Computed properties of SrCd5Bi4 (P-3m1)

This crystal was built from SrMg5Bi4 (P-3m1; itself a constructed crystal) by replacing Mg by Cd.

How was it computed?
r2SCAN: meta-GGA DFT (VASP), gave the structure
PBEsol: plane-wave DFT (VASP), relaxed for itself
SevenNet-l3i5: machine-learned potential, relaxed for itself

Computing times, on virtual CPUs of a shared Intel Xeon server
Method | k-points | One run
r2SCAN (VASP) | 8×8×2 | 3.6 min on 12 CPUs
PBEsol (VASP) | 8×8×2 | 4.1 min on 1 CPU
mTASK (VASP) | 8×8×2 | 30 min on 4 CPUs
HSE06 (VASP) | 8×8×2 | 23 min on 16 CPUs
SevenNet-l3i5 | n/a | under 1 s on 1 CPU
One run is the wall time to compute the 10-atom cell from scratch, at fixed geometry with those k-points, plus any analysis of its bands, orbitals and charges, which differs between methods. HSE06 (VASP) takes its exact exchange from every second k-point along each axis.

The density of states is a broadened average over interpolated bands, and can be 20% or more from the value at the Fermi level itself.

Where are the atoms?
The crystal is trigonal (P-3m1). Its primitive cell in fractional coordinates:
a, b, c = 4.758, 4.758, 15.838 Å; α, β, γ = 90°, 90°, 120°
Cd 0 0 0.5
Cd 0.3333 0.6667 0.2003
Cd 0.6667 0.3333 0.7997
Cd 0.3333 0.6667 0.6823
Cd 0.6667 0.3333 0.3177
Sr 0 0 0
Bi 0.3333 0.6667 0.3955
Bi 0.6667 0.3333 0.6045
Bi 0.3333 0.6667 0.8728
Bi 0.6667 0.3333 0.1272

What is known of its stability?
At 0 K, SevenNet-l3i5 finds almost no stiffness against one strain.

What does the calculation predict?
Property | Method and value
Formation energy (eV/atom) | r2SCAN gives −0.216, PBEsol gives −0.133, SevenNet-l3i5 gives −0.175
Volume per atom (Å³) | r2SCAN gives 31.05, PBEsol gives 29.99, SevenNet-l3i5 gives 32.03
Density of states at E_F (states/eV per atom) | r2SCAN gives 0.23, PBEsol gives 0.27

It has no band gap in r2SCAN, and the states at the Fermi level are mainly Bi p. It has none in HSE06 either.